Relaxed point defects in Mn2NHf (P4/nmm)

Each is one defect in a periodic cell, named by the atoms that it adds and removes. Nearby atoms may have rearranged, and its site needn't be the most stable one. Unless it was free, the lattice is the bulk crystal's, which may come from another functional.

One N vacancy (Hf32Mn64N31, net moment 0.3 μB), relaxed in r2SCAN:
127
Lattice="6.3205 6.3205 0 6.3205 -6.3205 0 0 0 -20.6361" pbc="T T T"
Mn 5.572 -3.992 -19.884
Mn 2.329 -0.749 -19.884
Mn 5.578 -0.742 -19.875
Mn 8.643 -0.742 -19.875
Mn 2.329 2.329 -19.884
Mn 5.578 2.322 -19.875
Mn 8.643 2.322 -19.875
Mn 5.572 5.572 -19.884
Mn 3.95 -2.37 -18.617
Mn 7.111 -2.407 -18.573
Mn 3.914 0.79 -18.573
Mn 7.111 0.79 -18.561
Mn 10.307 0.79 -18.573
Mn 3.95 3.95 -18.617
Mn 7.111 3.987 -18.573
Mn 0.79 0.79 -18.536
Hf 5.509 -3.929 -16.688
Hf 2.392 -0.811 -16.688
Hf 5.537 -0.783 -16.692
Hf 8.684 -0.783 -16.692
Hf 2.392 2.392 -16.688
Hf 5.537 2.364 -16.692
Hf 8.684 2.364 -16.692
Hf 5.509 5.509 -16.688
N 3.95 -2.37 -16.522
N 7.111 -2.364 -16.504
N 3.956 0.79 -16.504
N 7.111 0.79 -16.505
N 10.265 0.79 -16.504
N 7.111 3.944 -16.504
N 3.95 3.95 -16.522
N 5.538 -3.958 -14.463
N 2.363 -0.782 -14.463
N 5.53 -0.791 -14.47
N 8.691 -0.791 -14.47
N 2.363 2.363 -14.463
N 5.53 2.371 -14.47
N 8.691 2.371 -14.47
N 5.538 5.538 -14.463
Hf 3.95 -2.37 -14.284
Hf 7.111 -2.377 -14.29
Hf 3.943 0.79 -14.29
Hf 7.111 0.79 -14.268
Hf 10.278 0.79 -14.29
Hf 3.95 3.95 -14.284
Hf 7.111 3.957 -14.29
Hf 0.79 0.79 -14.183
Mn 5.517 -3.937 -12.395
Mn 2.383 -0.803 -12.395
Mn 5.531 -0.789 -12.401
Mn 8.69 -0.789 -12.401
Mn 2.383 2.383 -12.395
Mn 5.531 2.37 -12.401
Mn 8.69 2.37 -12.401
Mn 5.517 5.517 -12.395
Mn 3.95 -2.37 -11.113
Mn 7.111 -2.369 -11.095
Mn 0.79 0.79 -11.085
Mn 3.952 0.79 -11.095
Mn 7.111 0.79 -11.077
Mn 10.27 0.79 -11.095
Mn 7.111 3.949 -11.095
Mn 3.95 3.95 -11.113
Mn 5.497 -3.916 -9.565
Mn 2.404 -0.824 -9.565
Mn 5.499 -0.821 -9.563
Mn 8.722 -0.821 -9.563
Mn 2.404 2.404 -9.565
Mn 5.499 2.401 -9.563
Mn 8.722 2.401 -9.563
Mn 5.497 5.497 -9.565
Mn 7.111 -2.371 -8.26
Mn 0.79 0.79 -8.28
Mn 3.949 0.79 -8.26
Mn 7.111 0.79 -8.278
Mn 10.272 0.79 -8.26
Mn 7.111 3.951 -8.26
Mn 3.95 -2.37 -8.24
Mn 3.95 3.95 -8.24
Hf 5.532 -3.952 -6.383
Hf 2.369 -0.789 -6.383
Hf 5.532 -0.789 -6.383
Hf 8.689 -0.789 -6.383
Hf 2.369 2.369 -6.383
Hf 5.532 2.369 -6.383
Hf 8.689 2.369 -6.383
Hf 5.532 5.532 -6.383
N 3.95 -2.37 -6.186
N 7.111 -2.37 -6.189
N 0.79 0.79 -6.192
N 3.95 0.79 -6.189
N 7.111 0.79 -6.192
N 10.271 0.79 -6.189
N 3.95 3.95 -6.186
N 7.111 3.95 -6.189
N 5.532 -3.951 -4.154
N 2.369 -0.789 -4.154
N 5.531 -0.789 -4.153
N 8.69 -0.789 -4.153
N 2.369 2.369 -4.154
N 5.531 2.369 -4.153
N 8.69 2.369 -4.153
N 5.532 5.532 -4.154
Hf 3.95 -2.37 -3.961
Hf 7.111 -2.37 -3.96
Hf 0.79 0.79 -3.962
Hf 3.95 0.79 -3.96
Hf 7.111 0.79 -3.96
Hf 10.271 0.79 -3.96
Hf 3.95 3.95 -3.961
Hf 7.111 3.95 -3.96
Mn 5.521 -3.941 -2.084
Mn 2.379 -0.799 -2.084
Mn 5.524 -0.796 -2.083
Mn 8.697 -0.796 -2.083
Mn 2.379 2.379 -2.084
Mn 5.524 2.376 -2.083
Mn 8.697 2.376 -2.083
Mn 5.521 5.521 -2.084
Mn 7.111 -2.368 -0.774
Mn 0.79 0.79 -0.819
Mn 3.952 0.79 -0.774
Mn 7.111 0.79 -0.806
Mn 10.269 0.79 -0.774
Mn 7.111 3.948 -0.774
Mn 3.95 -2.37 -0.749
Mn 3.95 3.95 -0.749
